Relaxed crystal structures

ErBi (Fm-3m), relaxed in r2SCAN+rVV10:
{"group": "Fm-3m", "cell": {"a": 6.218}, "sites": [["Er", "4a", 0, 0, 0], ["Bi", "4b", 0.5, 0.5, 0.5]]}

Zr9Cu2Bi6 (P312), no spin, relaxed in r2SCAN+rVV10:
{"group": "P312", "cell": {"a": 8.686, "c": 5.878}, "sites": [["Cu", "1a", 0, 0, 0], ["Cu", "1b", 0, 0, 0.5], ["Zr", "1d", "1/3", "2/3", 0.5], ["Zr", "1e", "2/3", "1/3", 0], ["Zr", "1f", "2/3", "1/3", 0.5], ["Zr", "6l", 0.2591, 0.0056, 0.2596], ["Bi", "6l", 0.6059, -0.0089, 0.2427]]}

Zr5CuPb3 (P63/mcm), relaxed in r2SCAN+rVV10:
{"group": "P6_3/mcm", "cell": {"a": 8.719, "c": 5.904}, "sites": [["Zr", "4d", "1/3", "2/3", 0], ["Zr", "6g", 0.257, 0, 0.25], ["Cu", "2b", 0, 0, 0], ["Pb", "6g", 0.6128, 0, 0.25]]}
